Relaxed point defects in Al5S3As3 (Pc)

Each is one defect in a periodic cell, named by the atoms that it adds and removes. Nearby atoms may have rearranged, and its site needn't be the most stable one. Unless it was free, the lattice is the bulk crystal's, which may come from another functional.

Ge in place of one As atom (Al30As17GeS18, charge +1), relaxed in r2SCAN+rVV10:
66
Lattice="8.9504 0 -6.2653 0 -11.605 0 -2.3424 0 -12.6889" pbc="T T T"
S 6.577 -8.75 -16.663
As 6.65 -4.743 -16.62
As 3.277 -2.759 -16.562
S 6.567 -0.83 -16.387
Al 5.591 -6.81 -15.913
Al 5.605 -2.692 -15.739
As -1.17 -6.831 -13.5
As 5.524 -6.607 -13.485
As 2.15 -4.721 -13.454
S 1.975 -0.917 -13.488
S -1.228 -10.667 -13.425
S 6.42 -10 -13.372
As 2.322 -8.913 -13.401
S 5.533 -2.715 -13.404
Al -2.269 -8.877 -12.702
Al 1.153 -6.833 -12.744
Al 4.44 -4.608 -12.681
Al 0.896 -2.78 -12.713
Al 0.809 -10.716 -12.636
Al 4.668 -8.664 -12.571
Al 7.698 -2.788 -12.627
S 0.926 -10.746 -10.32
S 4.479 -8.811 -10.292
As 1.073 -6.897 -10.336
As 4.413 -4.816 -10.261
As 1.072 -2.758 -10.273
As 7.832 -6.878 -10.232
As 7.798 -2.801 -10.188
S 4.392 -0.916 -10.197
S 7.761 -10.793 -9.979
Al -0.194 -8.874 -9.686
Al -0.007 -4.828 -9.583
Al 6.631 -8.84 -9.468
Al 3.36 -6.911 -9.544
Al 6.703 -4.851 -9.472
Al -0.308 -0.909 -9.46
Al 3.398 -2.733 -9.438
Al 6.403 -0.984 -9.344
Ge -0.333 -8.766 -7.254
As -0.015 -4.696 -7.166
As 3.2 -6.917 -7.112
As 6.689 -4.803 -7.062
S 3.34 -2.867 -7.113
S -0.008 -1.007 -7.096
S 3.185 -10.731 -7.049
As 6.669 -8.888 -7.045
S 6.509 -0.917 -7.037
Al -1.162 -6.656 -6.369
Al 2.273 -4.762 -6.389
Al 5.244 -10.734 -6.267
Al 5.544 -6.854 -6.337
Al 5.492 -2.823 -6.304
Al 2.202 -9.002 -6.154
Al -0.875 -10.903 -5.934
As 2.246 -4.796 -3.973
S 5.401 -10.753 -3.946
S 2.222 -8.811 -3.867
As 5.606 -6.874 -3.925
S 2.13 -0.947 -3.912
Al 4.433 -8.852 -3.151
Al 1.195 -6.852 -3.223
Al 4.534 -4.813 -3.176
Al 1.177 -2.756 -3.123
Al 4.167 -0.936 -3.123
S 1.071 -2.821 -0.802
Al 0.08 -4.769 -0.085

Ge in place of one As atom (Al30As17GeS18, charge +3), relaxed in r2SCAN+rVV10:
66
Lattice="8.9504 0 -6.2653 0 -11.605 0 -2.3424 0 -12.6889" pbc="T T T"
S 6.445 -8.801 -16.869
As 6.682 -4.76 -16.611
As 3.299 -2.749 -16.526
S 6.584 -0.872 -16.465
Al 5.598 -6.845 -16.063
Al 2.122 -8.86 -15.806
Al 2.228 -4.803 -15.849
Al 5.629 -2.71 -15.763
S 5.864 -10.402 -13.573
As 5.681 -6.931 -13.57
As -1.131 -6.804 -13.507
S -1.113 -2.828 -13.455
As 2.198 -8.91 -13.383
As 2.289 -4.793 -13.429
S 5.632 -2.803 -13.415
S 2.047 -0.882 -13.43
Al -2.178 -4.731 -12.765
Al 1.146 -6.823 -12.681
Al 4.584 -4.666 -12.66
Al 1.052 -2.79 -12.671
Al 0.742 -10.751 -12.624
Al 4.478 -8.853 -12.582
Al 7.791 -6.49 -12.395
Al 7.587 -10.927 -12.245
S 0.844 -10.677 -10.28
S 4.431 -8.857 -10.302
As 1.046 -6.912 -10.259
As 4.488 -4.86 -10.265
As 1.109 -2.75 -10.226
As 7.864 -2.767 -10.155
S 4.431 -0.933 -10.217
As 7.878 -6.895 -10.098
S 7.696 -10.765 -10.046
Al -0.4 -8.829 -9.8
Al 3.372 -6.934 -9.573
Al 0.01 -4.817 -9.571
Al 6.563 -8.852 -9.473
Al 3.441 -2.744 -9.452
Al -0.32 -0.896 -9.463
Al 6.764 -4.806 -9.423
Al 6.415 -0.985 -9.31
Ge -1.212 -8.814 -7.436
As 3.353 -6.748 -7.15
As 6.67 -8.863 -7.08
As 0.053 -4.697 -7.143
S 3.393 -2.801 -7.124
S -0.084 -0.831 -7.082
S 3.263 -10.651 -7.026
As 6.781 -4.718 -7.025
S 6.585 -0.898 -7.015
Al 5.677 -6.775 -6.347
Al 2.352 -4.672 -6.347
Al 5.531 -2.776 -6.267
Al -1.167 -2.739 -6.324
Al 5.336 -10.74 -6.231
Al 2.814 -8.79 -6.063
As 2.285 -4.743 -3.951
S 5.468 -10.737 -3.905
S 2.26 -8.799 -3.891
As 5.598 -6.868 -3.928
S 2.201 -0.911 -3.915
Al 1.294 -6.809 -3.214
Al 1.249 -2.691 -3.081
Al 4.214 -0.914 -3.074
S 1.097 -10.711 -0.835
Al 0.085 -8.884 -0.187

Ge in place of one As atom (Al30As17GeS18, charge +2, atomic moments summing to 0.5 μB), relaxed in r2SCAN+rVV10:
66
Lattice="8.9504 0 -6.2653 0 -11.605 0 -2.3424 0 -12.6889" pbc="T T T"
S 6.569 -8.743 -16.655
As 6.64 -4.733 -16.621
As 3.275 -2.775 -16.568
S 6.561 -0.809 -16.391
Al 5.58 -6.799 -15.928
Al 5.601 -2.671 -15.748
As -1.174 -6.837 -13.497
As 5.494 -6.596 -13.49
S 1.983 -0.913 -13.481
S -1.22 -10.679 -13.414
S 6.447 -9.988 -13.356
As 2.325 -8.918 -13.398
As 2.136 -4.715 -13.446
S 5.524 -2.699 -13.41
Al 1.153 -6.84 -12.761
Al -2.268 -8.891 -12.704
Al 7.743 -6.582 -12.658
Al 4.426 -4.582 -12.685
Al 0.885 -2.763 -12.717
Al 0.813 -10.716 -12.617
Al 4.662 -8.663 -12.568
Al 7.685 -2.769 -12.639
S 0.914 -10.706 -10.278
S 4.477 -8.829 -10.291
As 1.075 -6.867 -10.326
As 4.413 -4.821 -10.265
As 1.073 -2.732 -10.277
As 7.855 -6.927 -10.244
As 7.806 -2.809 -10.199
S 4.403 -0.92 -10.211
S 7.777 -10.815 -9.954
Al -0.211 -8.82 -9.703
Al -0.014 -4.792 -9.601
Al 6.623 -8.876 -9.46
Al 3.373 -6.92 -9.547
Al 6.708 -4.857 -9.511
Al -0.318 -0.89 -9.455
Al 3.397 -2.726 -9.443
Al 6.402 -0.999 -9.335
Ge -0.344 -8.753 -7.191
As -0.004 -4.674 -7.169
S 3.197 -10.748 -7.063
As 3.197 -6.919 -7.114
As 6.696 -4.831 -7.077
S 3.338 -2.87 -7.118
S 0.004 -1.002 -7.095
As 6.671 -8.901 -7.036
S 6.522 -0.938 -7.031
Al 2.283 -4.764 -6.385
Al 5.252 -10.756 -6.264
Al 5.543 -6.871 -6.339
Al 5.489 -2.837 -6.321
Al 2.247 -9.017 -6.149
Al -0.885 -10.935 -5.902
As 2.241 -4.799 -3.967
S 5.414 -10.768 -3.944
S 2.225 -8.842 -3.86
As 5.596 -6.882 -3.92
S 2.13 -0.946 -3.921
Al 4.438 -8.873 -3.153
Al 1.224 -6.87 -3.23
Al 4.528 -4.821 -3.179
Al 1.18 -2.751 -3.122
Al 4.165 -0.938 -3.122
S 1.06 -2.813 -0.802
Al 0.086 -4.767 -0.094

Ge in place of one As atom (Al30As17GeS18, atomic moments summing to 0.5 μB), relaxed in r2SCAN+rVV10:
66
Lattice="8.9504 0 -6.2653 0 -11.605 0 -2.3424 0 -12.6889" pbc="T T T"
S 6.645 -8.819 -16.583
As 3.271 -6.893 -16.594
As 3.254 -2.728 -16.562
Ge 6.569 -4.782 -16.517
S 6.553 -0.862 -16.491
Al 5.594 -6.9 -15.864
Al 2.209 -4.812 -15.873
Al 5.591 -2.686 -15.731
As -1.163 -6.839 -13.49
S -1.163 -2.818 -13.494
S 2.002 -0.862 -13.473
S -1.271 -10.691 -13.434
S 5.482 -10.691 -13.36
As 2.189 -8.874 -13.414
As 5.546 -6.832 -13.421
As 2.216 -4.735 -13.448
S 5.518 -2.791 -13.379
Al 1.136 -6.805 -12.72
Al -2.128 -4.749 -12.744
Al 4.53 -4.741 -12.695
Al 1 -2.759 -12.709
Al 0.757 -10.699 -12.625
Al 7.518 -10.699 -12.571
Al -2.233 -8.892 -12.64
Al 4.512 -8.892 -12.584
Al 7.692 -2.77 -12.647
S 0.898 -10.729 -10.297
S 4.457 -8.783 -10.257
As 1.117 -6.889 -10.301
As 4.483 -4.791 -10.259
As 1.101 -2.719 -10.268
S 7.653 -10.727 -10.239
As 7.853 -6.866 -10.237
As 7.831 -2.759 -10.196
S 4.381 -0.908 -10.201
Al 0.03 -4.804 -9.659
Al -0.139 -8.84 -9.544
Al 6.625 -8.835 -9.483
Al 3.425 -6.864 -9.54
Al 6.777 -4.817 -9.464
Al -0.354 -0.903 -9.467
Al 3.426 -2.723 -9.441
Al 6.416 -0.909 -9.413
As -0.045 -4.731 -7.191
S 3.269 -10.681 -7.061
As -0.02 -8.852 -7.098
As 3.366 -6.811 -7.119
S 3.361 -2.837 -7.116
S -0.206 -0.886 -7.132
S 6.543 -0.873 -7.083
As 6.733 -8.854 -7.041
As 6.802 -4.732 -7.011
Al -1.108 -6.792 -6.404
Al 2.289 -4.743 -6.417
Al 5.302 -10.692 -6.261
Al 2.31 -8.872 -6.286
Al 5.661 -6.792 -6.319
Al 5.523 -2.766 -6.311
S 2.224 -8.785 -3.959
As 2.249 -4.787 -3.981
S 5.423 -10.725 -3.933
S 2.137 -0.9 -3.905
Al 4.385 -8.847 -3.165
Al 1.214 -6.859 -3.234
Al 1.211 -2.725 -3.136
Al 4.171 -0.897 -3.112

Ge in place of one As atom (Al60As35GeS36, charge -1), relaxed in r2SCAN+rVV10:
132
Lattice="4.5451 -11.605 6.3708 4.5451 11.605 6.3708 -15.6982 0 6.2125" pbc="T T T"
S -3.51 0.888 2.338
S -0.027 -0.914 2.431
S 0.056 2.833 2.368
Al -0.993 -2.735 3.182
Al -4.737 -0.904 3.18
Al 2.006 -0.909 3.221
Al 2.227 2.78 3.16
As -1.035 -6.809 5.507
As -4.397 -4.729 5.498
S -7.794 -2.827 5.47
S -1.054 -2.823 5.52
S -11.335 -0.867 5.45
S -4.609 -0.869 5.514
S -7.886 0.916 5.539
As -4.427 2.749 5.543
As -1.04 4.777 5.524
As 2.33 -8.84 5.594
As 2.353 -4.728 5.559
S 2.14 -0.886 5.552
S -1.137 0.91 5.599
As 2.321 2.739 5.602
Ge 2.338 6.888 5.572
Al -2.084 -4.739 6.245
Al -5.492 4.817 6.249
Al -2.066 6.869 6.234
Al 1.257 -6.779 6.303
Al -5.627 -2.77 6.257
Al 1.111 -2.775 6.307
Al -12.59 0.912 6.277
Al -5.85 0.915 6.327
Al -8.839 2.733 6.306
Al 1.282 4.85 6.287
Al 1.116 8.819 6.29
Al 0.908 0.909 6.376
Al -2.09 2.734 6.352
As -8.881 -4.787 8.618
As -12.263 -2.747 8.649
S -12.454 0.877 8.604
S -8.896 2.832 8.631
As -12.245 4.734 8.598
As -8.89 6.824 8.628
S -2.154 -8.772 8.685
As -5.498 -6.867 8.666
As 1.252 -6.867 8.723
As -2.139 -4.784 8.671
As 4.616 -4.783 8.72
As -5.519 -2.746 8.702
S -8.975 -0.918 8.684
S -5.709 0.882 8.656
S 1.038 0.875 8.712
S -2.156 2.825 8.686
S 4.595 2.835 8.731
As -5.498 4.737 8.669
As 1.236 4.716 8.722
As -2.13 6.821 8.664
As 4.625 6.822 8.722
As -5.517 8.857 8.703
As 1.229 -2.749 8.751
S -2.234 -0.913 8.752
S 4.519 -0.924 8.802
As 1.216 8.881 8.759
S -2.236 10.704 8.77
Al -6.729 -8.832 9.416
Al -9.932 -6.86 9.359
Al -3.184 -6.855 9.411
Al -13.345 -4.812 9.358
Al -6.591 -4.81 9.413
Al -6.734 2.776 9.42
Al -9.945 4.747 9.37
Al -3.178 4.751 9.403
Al 3.555 4.76 9.447
Al -6.596 6.794 9.409
Al 0.173 6.797 9.441
Al 0.015 -8.826 9.468
Al 3.573 -6.847 9.474
Al 0.156 -4.811 9.462
Al -9.936 -2.727 9.461
Al -3.188 -2.728 9.516
Al -6.944 -0.905 9.485
Al -0.193 -0.912 9.535
Al 0.014 2.771 9.477
Al 6.759 2.777 9.519
Al -3.182 8.874 9.51
Al 3.565 -2.737 9.582
Al 6.554 -0.913 9.604
As -9.986 -6.809 11.78
As -3.242 -6.813 11.834
As -6.599 -4.728 11.827
S -9.993 -2.822 11.785
S -3.253 -2.823 11.844
S -6.804 -0.868 11.808
As -9.974 4.798 11.789
As -3.233 4.786 11.828
As -6.591 6.873 11.827
S -9.965 8.791 11.79
S -10.078 -10.68 11.851
As -6.62 -8.856 11.854
As 0.149 -4.734 11.881
S 3.448 -2.785 11.902
S -0.061 -0.88 11.868
S 6.668 -0.846 11.927
S -10.078 0.918 11.853
S -3.329 0.913 11.907
As -6.614 2.748 11.862
As 0.122 2.746 11.923
S 3.408 0.929 11.958
Al -11.038 -4.735 12.525
Al -11.077 6.881 12.494
Al -11.037 -8.868 12.626
Al -7.691 -6.792 12.567
Al -4.289 -4.74 12.579
Al -7.829 -2.759 12.582
Al -1.084 -2.774 12.629
Al -8.046 0.913 12.649
Al -11.04 2.74 12.609
Al -7.692 4.812 12.564
Al -0.941 4.819 12.617
Al -4.28 6.859 12.566
Al -7.823 8.84 12.573
Al -1.294 0.905 12.7
Al 5.447 0.923 12.745
Al -4.286 2.728 12.671
Al 2.457 2.742 12.725
As -7.723 -2.742 15.007
S -7.912 0.883 14.976
S -1.158 0.879 15.029
S -4.349 2.827 14.999
As -7.697 4.736 14.984
S -4.421 -0.912 15.06
Al -8.79 -4.811 15.773
Al -5.401 -2.715 15.842
Al -2.393 -0.907 15.863
